Relaxed structures: amorphous Si89Al11 oxynitride with 65% N

A learned potential made each cell by melting and quenching, and DFT then relaxed it at 0 K.

A cell of the glass, with its volume free (Al4N38O21Si36), relaxed in r2SCAN+rVV10:
99
Lattice="10.3701 0 0 0 10.3701 0 0 0 10.3701" pbc="T T T"
Si 2.444 0.368 0.106
N 5.314 1.991 0.221
N 4.122 4.557 0.166
N 8.819 3.185 0.315
N 6.967 5.556 0.385
Si 7.996 7.048 0.392
O 3.882 10.093 0.446
Si 3.875 2.911 0.577
N 0.63 8.139 0.802
N 9.346 6.045 0.902
Si 8.35 4.648 1.023
Si 7.803 9.906 0.998
N 9.326 0.274 1.065
Si 5.26 0.392 1.053
N 1.852 5.498 1.329
O 1.591 0.206 1.512
Si 0.49 6.602 1.524
N 7.955 8.307 1.603
Si 0.26 9.614 1.589
Al 9.391 2.03 1.726
O 6.875 0.473 2.111
N 3.417 2.858 2.236
O 0.536 2.663 2.301
O 8.287 4.192 2.611
N 4.555 0.553 2.874
O 6.163 2.904 2.938
Si 2.279 5.583 3.002
Si 1.92 2.595 3.082
Si 4.712 2.239 3.235
N 0.982 6.675 3.211
Si 8.645 8.372 3.182
N 10.245 9.106 3.205
O 3.759 6.063 3.433
O 8.626 1.503 3.583
Si 7.105 4.013 3.727
Si 7.141 0.59 3.796
O 6.203 5.331 3.877
Si 1.111 8.184 4.038
Si 3.387 0.037 4.111
N 1.999 4.163 4.143
N 8.351 7.072 4.134
O 7.594 9.396 4.069
N 2.109 1.266 4.212
N 2.716 8.799 4.221
Si 4.925 6.016 4.601
O 4.306 2.704 4.712
N 6.382 1.103 5.116
Si 8.931 2.183 5.114
N 7.828 3.461 5.19
N 5.261 7.581 5.211
Al 7.083 8.015 5.343
N 0.142 2.784 5.442
Si 3.335 3.779 5.415
Si 0.664 4.455 5.453
Si 9.38 6.981 5.461
N 0.559 7.746 5.565
Si 3.796 8.458 5.62
N 9.626 5.32 5.732
N 4.141 10.14 5.731
Si 1.474 1.711 5.751
N 4.359 4.997 5.872
O 8.82 1.009 6.207
Si 5.539 0.513 6.415
O 1.651 5.394 6.393
O 2.494 2.835 6.464
Si 8.312 4.534 6.459
N 8.404 7.769 6.587
O 1.191 0.499 6.746
O 7.045 5.456 6.683
Si 1.366 6.999 6.859
N 3.007 7.64 6.988
Al 5.521 4.979 7.254
N 6.69 9.828 7.356
Si 8.125 0.407 7.545
O 5.149 1.57 7.676
O 8.82 3.926 7.893
Si 9.133 8.124 8.048
Si 0.516 0.33 8.243
N 0.332 7.366 8.207
N 9.407 9.852 8.201
Si 3.972 7.328 8.387
N 7.663 1.673 8.643
N 5.056 6.092 8.574
O 5.954 3.8 8.723
O 4.846 8.636 8.715
N 0.152 1.986 8.771
Si 6.425 8.996 8.908
Si 6.018 2.116 8.964
Si 8.95 2.75 9.032
N 1.614 4.54 9.118
N 7.811 7.895 9.249
N 1.664 9.93 9.223
Si 1.457 2.952 9.251
Al 1.326 8.147 9.519
O 2.808 6.981 9.593
Si 5.583 5.103 9.832
N 2.606 2.065 10.095
Si 2.599 5.329 10.191
N 6.438 9.933 10.351

A cell of the glass, with its volume free (Al4N38O21Si36), relaxed in r2SCAN+rVV10:
99
Lattice="10.3249 0 0 0 10.3249 0 0 0 10.3249" pbc="T T T"
Si 4.496 3.031 0.251
N 6.844 8.763 0.355
N 7.235 5.771 0.451
Si 0.572 6.956 0.462
N 3.193 4.201 0.565
Si 5.101 8.714 0.847
Si 8.889 5.557 0.937
Si 3.429 6.097 1.12
N 9.345 7.285 1.108
N 0.009 1.033 1.363
N 4.864 7.076 1.428
Si 1.711 0.598 1.53
N 5.532 2.371 1.45
N 1.797 6.624 1.573
Si 8.062 8.295 1.62
Si 6.262 6.201 1.818
N 2.981 1.672 1.923
N 8.719 4.214 2.039
N 4.938 9.784 2.247
Si 4.631 1.192 2.32
Al 7.093 3.183 2.282
Al 2.744 3.55 2.272
O 8.574 9.614 2.372
O 1.865 9.621 2.538
Si 9.195 0.759 2.564
O 6.009 4.764 2.729
O 3.593 5.397 2.762
N 7.225 7.262 2.756
Si 1.267 6.236 3.133
N 7.964 1.809 3.191
N 1.274 4.354 3.305
Si 9.742 4.372 3.383
N 9.893 6.097 3.503
O 10.187 1.009 3.892
N 5.12 1.193 4.004
N 3.607 3.393 3.998
Si 4.74 5.006 4.022
Si 2.212 9.073 4.028
Si 5.121 9.777 4.04
O 1.864 7.447 4.068
Si 6.735 7.335 4.409
O 5.338 6.487 4.516
Si 8.896 1.779 4.649
Si 2.259 4.087 4.774
O 9.725 8.391 4.831
N 6.479 8.987 4.793
N 9.3 3.501 4.875
N 3.735 9.22 4.853
Si 4.657 2.477 4.98
Si 9.526 6.8 4.999
N 5.564 3.99 5.342
O 2.976 5.436 5.344
N 1.49 9.85 5.38
N 7.882 6.714 5.584
N 8.712 0.328 5.718
Si 10.167 9.676 5.725
O 1.386 3.394 5.947
N 0.298 5.912 5.966
Si 10.272 4.226 6.121
Si 7.265 9.714 6.122
O 3.876 1.95 6.323
Si 2.829 9.369 6.408
O 6.227 0.601 6.537
Al 2.041 6.368 6.541
Si 5.547 4.503 6.979
Si 7.718 6.939 7.318
N 2.813 7.877 7.281
O 0.053 9.194 7.265
O 8.203 2.158 7.388
N 7.316 8.667 7.595
O 2.969 0.086 7.677
Si 6.792 1.513 7.721
O 5.838 2.835 7.685
N 9.693 4.19 7.691
N 3.955 4.317 7.668
Si 4.098 2.638 7.768
N 6.661 5.551 7.849
O 1.565 5.47 8.11
N 9.215 6.923 8.215
Si 9.007 2.956 8.534
Si 10.268 5.55 8.528
Si 10.044 8.423 8.617
Si 2.872 7.901 9.046
O 6.822 0.645 9.073
Al 2.993 4.955 9.09
O 10.039 1.952 9.191
Si 7.496 9.459 9.245
Si 3.178 0.304 9.288
N 3.919 1.901 9.289
O 7.921 3.607 9.541
Si 6.813 4.836 9.457
N 1.114 7.934 9.49
N 9.212 9.653 9.532
N 3.427 6.516 9.75
O 5.447 4.124 9.831
N 3.954 9.171 9.856
Si 10.317 0.6 10.031
N 1.691 0.323 10.119
N 10.269 5.355 10.213
